Relaxed structures: Pmn21 Cu2MgSiS4(010) on P21/m V2O5(001)

2 cells of Cu2MgSiS4(010) on 4 of V2O5(001), with [100] along [1-10]; the film is strained by +0.4% and −4.4% in the plane and +2.4% along its normal. The learned potential PET-MAD placed the film on the substrate, for up to three pairs of terminations. DFT then relaxed up to 6 Å on each side of the interface, with the rest of the substrate held and the rest of the film rigid, and the same atoms of each slab alone.

The interface (24 Cu, 12 Mg, 120 O, 48 S, 12 Si and 48 V atoms), relaxed in r2SCAN+rVV10:
264
Lattice="3.549 6.2482 0 -10.6471 6.2482 0 0 0 53.76" pbc="T T F"
O -0.884 1.88 6.622
O -7.982 8.128 6.622
O -4.433 8.128 6.622
O -0.884 8.128 6.622
O -7.987 5.883 8.003
O -4.438 5.883 8.003
O -0.889 5.883 8.003
O 2.66 5.883 8.003
V -0.886 1.484 8.126
V -7.984 7.732 8.126
V -4.435 7.732 8.126
V -0.886 7.732 8.126
O -9.762 7.757 8.738
O -6.213 7.757 8.738
O -2.664 7.757 8.738
O 0.885 7.757 8.738
O -4.439 3.382 8.868
O -0.889 3.382 8.868
O -7.988 9.631 8.868
O -4.439 9.631 8.868
V -7.988 4.907 9.424
V -4.439 4.907 9.424
V -0.89 4.907 9.424
V 2.659 4.907 9.424
O -6.213 5.21 9.885
O -2.664 5.21 9.885
O 0.885 5.21 9.885
O -6.213 11.458 9.885
O -0.89 0.82 10.366
O -7.989 7.068 10.366
O -4.439 7.068 10.366
O -0.89 7.068 10.366
V -9.764 7.382 10.812
V -6.215 7.382 10.812
V -2.665 7.382 10.812
V 0.884 7.382 10.812
O -2.664 2.663 11.341
O 0.885 2.663 11.341
O -6.213 8.911 11.341
O -2.664 8.911 11.341
O -4.439 4.529 11.513
O -0.89 4.529 11.513
O -7.988 10.777 11.513
O -4.439 10.778 11.513
V -6.214 4.567 12.117
V -2.665 4.567 12.117
V 0.884 4.567 12.117
V -6.214 10.815 12.117
O -9.76 6.4 12.243
O -6.211 6.4 12.243
O -2.662 6.4 12.243
O 0.887 6.4 12.243
O -0.887 1.953 13.614
O -6.211 4.147 13.624
O -2.662 4.147 13.624
O 0.887 4.147 13.624
O -7.985 8.201 13.614
O -4.436 8.201 13.614
O -0.887 8.201 13.614
O -6.211 10.395 13.624
O -7.985 5.948 14.995
O -4.436 5.948 14.995
O -0.887 5.948 14.995
O 2.662 5.948 14.995
V -0.887 1.554 15.139
V -7.985 7.802 15.139
V -4.436 7.802 15.139
V -0.887 7.802 15.139
O -9.76 7.808 15.739
O -6.211 7.808 15.739
O -2.662 7.808 15.739
O 0.887 7.808 15.739
O -4.436 3.425 15.893
O -0.887 3.425 15.893
O -7.985 9.673 15.893
O -4.436 9.673 15.893
V -7.985 4.974 16.424
V -4.436 4.974 16.424
V -0.887 4.974 16.424
V 2.662 4.974 16.424
O -6.211 5.287 16.895
O -2.662 5.287 16.895
O 0.887 5.287 16.895
O -6.211 11.535 16.895
O -0.887 0.85 17.339
O -7.985 7.098 17.339
O -4.436 7.098 17.339
O -0.887 7.098 17.339
V -9.76 7.411 17.81
V -6.211 7.411 17.81
V -2.662 7.411 17.81
V 0.887 7.411 17.81
O -2.662 2.712 18.341
O 0.887 2.712 18.341
O -6.211 8.96 18.341
O -2.662 8.96 18.341
O -4.436 4.577 18.495
O -0.887 4.577 18.495
O -7.985 10.826 18.495
O -4.436 10.826 18.495
V -6.211 4.583 19.095
V -2.662 4.583 19.095
V 0.887 4.583 19.095
V -6.211 10.831 19.095
O -9.76 6.437 19.239
O -6.211 6.437 19.239
O -2.662 6.437 19.239
O 0.887 6.437 19.239
O -0.887 1.99 20.61
O -6.211 4.184 20.62
O -2.662 4.184 20.62
O 0.887 4.184 20.62
O -7.985 8.238 20.61
O -4.436 8.238 20.61
O -0.887 8.238 20.61
O -6.211 10.432 20.62
O -7.987 6.015 21.997
O -4.433 6.005 21.996
O -0.881 6.015 22.008
O 2.648 6.001 22.007
V -0.888 1.617 22.125
V -7.993 7.87 22.125
V -4.43 7.864 22.123
V -0.888 7.872 22.127
O -2.662 1.626 22.735
O 0.879 1.622 22.732
O -6.209 7.872 22.716
O -2.659 7.878 22.738
O -4.441 3.497 22.887
O -0.883 3.493 22.872
O -7.997 9.744 22.892
O -4.428 9.743 22.869
V -7.984 5.031 23.406
V -4.434 5.038 23.413
V -0.892 5.027 23.413
V 2.656 5.036 23.422
O -2.667 5.331 23.891
O 0.887 5.343 23.924
O -6.203 5.356 23.902
O -6.218 11.58 23.893
O -7.991 7.185 24.34
O -4.43 7.179 24.343
O -0.889 0.916 24.361
O -0.892 7.184 24.359
V -9.762 7.491 24.813
V -6.212 7.505 24.756
V -2.663 7.507 24.817
V 0.882 7.49 24.791
O -2.662 2.772 25.333
O -6.207 9.04 25.28
O 0.875 2.766 25.382
O -0.889 4.656 25.448
O -2.669 9.022 25.411
O -4.418 10.916 25.435
O -4.449 4.649 25.536
O -8.001 10.888 25.556
V -6.194 10.913 26.044
V -6.226 4.733 26.081
V -2.654 4.669 26.067
V 0.86 4.705 26.088
O -9.746 6.505 26.245
O -2.662 6.506 26.238
O -6.212 6.556 26.223
O 0.875 6.522 26.254
O -6.021 10.404 27.517
O -2.539 4.207 27.566
O 0.674 4.29 27.636
O -6.349 4.422 27.655
S -4.397 2.9 29.462
S -9.838 6.119 29.549
S -2.631 6.332 29.503
S -7.893 9.298 29.524
Cu 0.773 4.146 29.572
Cu -6.258 4.182 29.584
Cu -4.491 7.307 30.147
Cu -0.962 0.997 30.182
S -4.586 9.481 30.432
S 0.659 6.233 30.46
Si -6.496 10.499 30.518
Si -1.164 7.403 30.553
Mg -2.914 4.282 30.711
S -0.773 3.076 30.921
S -6.165 6.07 30.914
Mg -8.259 7.359 30.855
S -1.672 7.706 32.633
S -6.997 10.793 32.61
Mg 1.556 5.798 32.68
Mg -3.776 8.946 32.664
Si -0.224 2.703 32.967
S -3.703 4.714 32.997
Si -5.548 5.779 32.952
S -9.049 7.855 33.087
Cu -3.734 2.624 33.889
Cu -9.079 5.721 33.882
Cu -1.928 5.823 33.88
Cu -7.219 8.934 33.891
S -1.72 1.594 34.005
S -0.052 4.546 34.02
S -7.047 4.707 34.02
S -5.362 7.637 33.991
S -4.481 2.955 36.042
S -9.805 6.079 36.042
S -2.6 6.296 36.037
S -7.924 9.42 36.037
Cu -1.032 1.114 36.155
Cu -6.356 4.238 36.155
Cu 0.678 4.184 36.152
Cu -4.646 7.308 36.152
S 0.729 6.28 37.044
S -4.595 9.404 37.044
Si -1.105 7.367 37.108
Si -6.429 10.492 37.108
Mg -2.886 4.255 37.315
Mg -8.209 7.379 37.315
S -0.797 3.002 37.44
S -6.121 6.126 37.44
S -1.687 7.692 39.139
S -7.01 10.816 39.139
Mg 1.549 5.818 39.269
Mg -3.774 8.942 39.269
Si -0.22 2.683 39.474
S -3.71 4.72 39.538
Si -5.544 5.807 39.474
S -9.033 7.844 39.538
Cu -3.757 2.619 40.428
Cu -9.081 5.743 40.428
Cu -1.923 5.808 40.427
Cu -7.246 8.932 40.427
S -1.714 1.61 40.546
S -0.051 4.52 40.539
S -7.037 4.734 40.546
S -5.375 7.644 40.539
S -2.631 6.276 42.549
S -7.955 9.4 42.549
S -4.487 2.993 42.555
S -9.811 6.117 42.555
Cu -1.024 1.168 42.712
Cu 0.657 4.16 42.702
Cu -6.348 4.292 42.712
Cu -4.667 7.284 42.702
S 0.705 6.295 43.514
S -4.619 9.42 43.514
Si -1.13 7.38 43.567
Si -6.454 10.504 43.567
Mg -2.907 4.265 43.916
Mg -8.231 7.389 43.916
S -0.797 3.013 44.031
S -6.121 6.138 44.031
S -1.747 7.728 45.584
S -7.071 10.852 45.584
Mg 1.448 5.871 45.792
Mg -3.876 8.995 45.792
Si -0.246 2.694 46.104
Si -5.57 5.818 46.104
S -3.707 4.725 46.209
S -9.03 7.849 46.209
Cu -3.511 2.51 46.4
Cu -8.835 5.634 46.4
Cu -1.688 5.666 46.395
Cu -7.012 8.79 46.395
S -1.686 1.569 47.17
S 0.002 4.508 47.169
S -7.01 4.693 47.17
S -5.322 7.632 47.169

The strained slab of Pmn21 Cu2MgSiS4(010) alone (24 Cu, 12 Mg, 48 S and 12 Si atoms), relaxed in r2SCAN+rVV10:
96
Lattice="3.549 6.2482 0 -10.6471 6.2482 0 0 0 32" pbc="T T F"
S -4.42 2.945 7.12
S -9.743 6.069 7.12
S -2.571 6.243 7.122
S -7.894 9.367 7.122
Cu -0.814 0.978 7.855
Cu -6.138 4.102 7.855
Cu 0.917 4.083 7.854
Cu -4.406 7.207 7.854
S 0.735 6.283 8.078
S -4.588 9.407 8.078
Si -1.135 7.38 8.186
Si -6.459 10.504 8.186
Mg -2.972 4.298 8.499
Mg -8.296 7.422 8.499
S -0.849 3.034 8.691
S -6.173 6.158 8.691
S -1.669 7.687 10.259
S -6.993 10.811 10.259
Mg 1.543 5.818 10.366
Mg -3.78 8.942 10.366
Si -0.238 2.687 10.719
Si -5.561 5.811 10.719
S -3.725 4.731 10.762
S -9.048 7.855 10.762
Cu -3.763 2.599 11.591
Cu -9.087 5.723 11.591
Cu -1.908 5.841 11.592
Cu -7.232 8.965 11.592
S -1.738 1.581 11.736
S -0.044 4.55 11.727
S -7.061 4.705 11.736
S -5.368 7.674 11.727
S -2.598 6.295 13.747
S -7.922 9.419 13.747
S -4.479 2.954 13.753
S -9.802 6.078 13.753
Cu -1.03 1.113 13.865
Cu -6.354 4.237 13.865
Cu 0.68 4.183 13.863
Cu -4.644 7.307 13.863
S 0.731 6.279 14.755
Si -1.103 7.367 14.818
S -4.593 9.403 14.755
Si -6.427 10.491 14.818
Mg -2.883 4.254 15.025
Mg -8.207 7.378 15.025
S -0.795 3.001 15.15
S -6.119 6.125 15.15
S -1.685 7.691 16.849
S -7.008 10.815 16.849
Mg 1.551 5.817 16.979
Mg -3.772 8.941 16.979
Si -0.218 2.682 17.184
S -3.708 4.719 17.248
Si -5.542 5.806 17.184
S -9.031 7.844 17.248
Cu -3.755 2.618 18.138
Cu -9.079 5.742 18.138
Cu -1.921 5.807 18.137
Cu -7.244 8.931 18.137
S -0.049 4.519 18.249
S -5.372 7.643 18.249
S -1.712 1.609 18.256
S -7.035 4.733 18.256
S -4.485 2.992 20.265
S -9.809 6.116 20.265
S -2.629 6.275 20.259
S -7.953 9.399 20.259
Cu -1.022 1.167 20.422
Cu 0.659 4.159 20.412
Cu -6.346 4.291 20.422
Cu -4.665 7.283 20.412
S 0.707 6.295 21.224
S -4.617 9.419 21.224
Si -1.128 7.379 21.277
Si -6.452 10.503 21.277
Mg -2.905 4.264 21.627
Mg -8.229 7.388 21.627
S -0.795 3.013 21.741
S -6.119 6.137 21.741
S -1.745 7.727 23.294
S -7.069 10.851 23.294
Mg 1.45 5.87 23.502
Mg -3.874 8.994 23.502
Si -0.244 2.693 23.814
Si -5.567 5.817 23.814
S -3.705 4.724 23.919
S -9.028 7.848 23.919
Cu -3.509 2.509 24.11
Cu -8.832 5.633 24.11
Cu -1.686 5.665 24.106
Cu -7.01 8.789 24.106
S -1.684 1.568 24.88
S 0.004 4.507 24.879
S -7.008 4.692 24.88
S -5.319 7.631 24.879
